Relaxed structures: Fm-3m Cu(100) on Fm-3m HfC(100)

8 cells of Cu(100) on 5 of HfC(100), with [010] along [01-3]; the film is strained by +2.6% and +2.6% in the plane and −3.9% along its normal. The learned potential PET-MAD placed the film on the substrate, for up to three pairs of terminations. DFT then relaxed up to 6 Å on each side of the interface, with the rest of the substrate held and the rest of the film rigid, and the same atoms of each slab alone.

The interface (C25Cu56Hf25), relaxed in r2SCAN+rVV10:
106
Lattice="3.2753 6.5507 0 -6.5507 3.2753 0 0 0 34.56" pbc="T T F"
C -1.639 1.635 6.508
C -4.915 4.91 6.508
C -1.639 4.91 6.508
C 1.636 4.91 6.508
C -1.639 8.185 6.508
Hf -0.001 0 6.589
Hf -3.276 3.275 6.589
Hf -0.001 3.275 6.589
Hf -3.276 6.551 6.589
Hf -0.001 6.551 6.589
Hf -1.637 1.639 8.847
C -3.277 3.273 8.792
C -0.002 3.273 8.792
Hf -4.913 4.914 8.847
Hf -1.637 4.914 8.847
Hf 1.638 4.914 8.847
C -3.277 6.548 8.792
C -0.002 6.548 8.792
C 3.273 6.548 8.792
Hf -1.637 8.189 8.847
Hf 0 0 11.124
C -1.638 1.638 11.124
Hf -3.275 3.275 11.124
Hf 0 3.275 11.124
C -4.913 4.913 11.124
C -1.638 4.913 11.124
C 1.638 4.913 11.124
Hf -3.275 6.551 11.124
Hf 0 6.551 11.124
C -1.638 8.188 11.124
Hf -1.637 1.638 13.413
C -0.001 3.266 13.448
Hf -4.916 4.909 13.421
Hf -1.643 4.904 13.412
Hf 1.644 4.92 13.411
C -3.274 6.55 13.44
C 0.003 6.559 13.447
Hf -1.632 8.191 13.42
C 0.004 0.008 13.473
C -3.278 3.266 13.476
Hf -3.273 6.552 15.633
Hf -0.012 0.006 15.707
Hf -3.263 3.267 15.715
Hf 0.02 3.302 15.653
C -1.623 4.891 15.7
C 1.629 4.931 15.696
Hf -0.014 6.519 15.652
C -4.889 4.946 15.783
C -1.659 8.154 15.792
C -1.636 1.635 15.886
Cu -1.45 4.714 17.677
Cu 1.482 5.093 17.674
Cu -4.689 5.703 17.737
Cu -1.826 7.345 17.746
Cu -0.497 1.902 17.886
Cu 0.539 7.899 17.885
Cu -3.706 3.625 18.31
Cu -2.771 9.448 18.28
Cu 0.406 3.7 19.445
Cu -0.349 6.093 19.445
Cu -2.799 5.431 19.577
Cu 1.99 6.886 19.644
Cu -3.702 7.654 19.569
Cu -1.926 2.899 19.657
Cu -5.382 4.6 19.778
Cu -1.121 8.464 19.778
Cu -3.641 3.713 21.302
Cu -1.174 4.528 21.3
Cu 1.23 5.268 21.3
Cu -4.479 6.152 21.35
Cu -2.854 9.355 21.306
Cu -0.417 2.058 21.37
Cu -2.018 6.919 21.353
Cu 0.477 7.733 21.365
Cu -2.019 2.849 23.019
Cu 0.438 3.668 23.019
Cu -5.294 4.487 23.019
Cu -2.838 5.306 23.019
Cu -0.381 6.125 23.019
Cu 2.075 6.944 23.019
Cu -3.657 7.763 23.019
Cu -1.2 8.581 23.019
Cu -0.382 2.031 24.702
Cu -3.657 3.669 24.702
Cu -1.201 4.488 24.702
Cu 1.256 5.306 24.702
Cu -4.476 6.125 24.702
Cu -2.019 6.944 24.702
Cu 0.437 7.763 24.702
Cu -2.838 9.401 24.702
Cu -2.021 2.849 26.42
Cu 0.436 3.668 26.42
Cu -5.296 4.486 26.42
Cu -2.839 5.305 26.42
Cu -0.383 6.124 26.42
Cu 2.074 6.943 26.42
Cu -3.658 7.762 26.42
Cu -1.202 8.581 26.42
Cu -0.384 2.03 28.071
Cu -3.659 3.668 28.071
Cu -1.202 4.487 28.071
Cu 1.254 5.306 28.071
Cu -4.478 6.125 28.071
Cu -2.021 6.943 28.071
Cu 0.435 7.762 28.071
Cu -2.84 9.4 28.071

The strained slab of Fm-3m Cu(100) alone (Cu56), relaxed in r2SCAN+rVV10:
56
Lattice="3.2753 6.5507 0 -6.5507 3.2753 0 0 0 24" pbc="T T F"
Cu -3.653 3.66 6.95
Cu -1.196 4.482 6.95
Cu -4.471 6.122 6.948
Cu -2.013 6.939 6.947
Cu 0.444 7.756 6.95
Cu -2.832 9.396 6.949
Cu -0.375 2.026 6.95
Cu 1.262 5.3 6.95
Cu -2.011 2.845 8.604
Cu 0.444 3.662 8.603
Cu -5.288 4.481 8.604
Cu -2.834 5.302 8.601
Cu -0.376 6.119 8.602
Cu 2.083 6.938 8.602
Cu -3.649 7.758 8.603
Cu -1.193 8.575 8.603
Cu -0.375 2.026 10.318
Cu -3.65 3.664 10.318
Cu -1.194 4.483 10.318
Cu 1.263 5.302 10.318
Cu -4.469 6.12 10.318
Cu -2.011 6.938 10.319
Cu 0.444 7.758 10.316
Cu -2.832 9.395 10.319
Cu -2.012 2.844 12
Cu 0.445 3.663 12
Cu -5.287 4.482 12
Cu -2.831 5.301 12
Cu -0.374 6.12 12
Cu 2.083 6.939 12
Cu -3.649 7.758 12
Cu -1.193 8.576 12
Cu -0.374 2.026 13.684
Cu -3.65 3.664 13.684
Cu -1.193 4.482 13.684
Cu 1.263 5.301 13.684
Cu -4.469 6.12 13.684
Cu -2.012 6.939 13.684
Cu 0.444 7.758 13.684
Cu -2.831 9.396 13.684
Cu -2.013 2.844 15.401
Cu 0.443 3.662 15.401
Cu -5.289 4.481 15.401
Cu -2.832 5.3 15.401
Cu -0.376 6.119 15.401
Cu 2.081 6.938 15.401
Cu -3.651 7.757 15.401
Cu -1.194 8.575 15.401
Cu -0.376 2.025 17.052
Cu -3.652 3.663 17.052
Cu -1.195 4.482 17.052
Cu 1.261 5.301 17.052
Cu -4.471 6.12 17.052
Cu -2.014 6.938 17.052
Cu 0.443 7.757 17.052
Cu -2.833 9.395 17.052
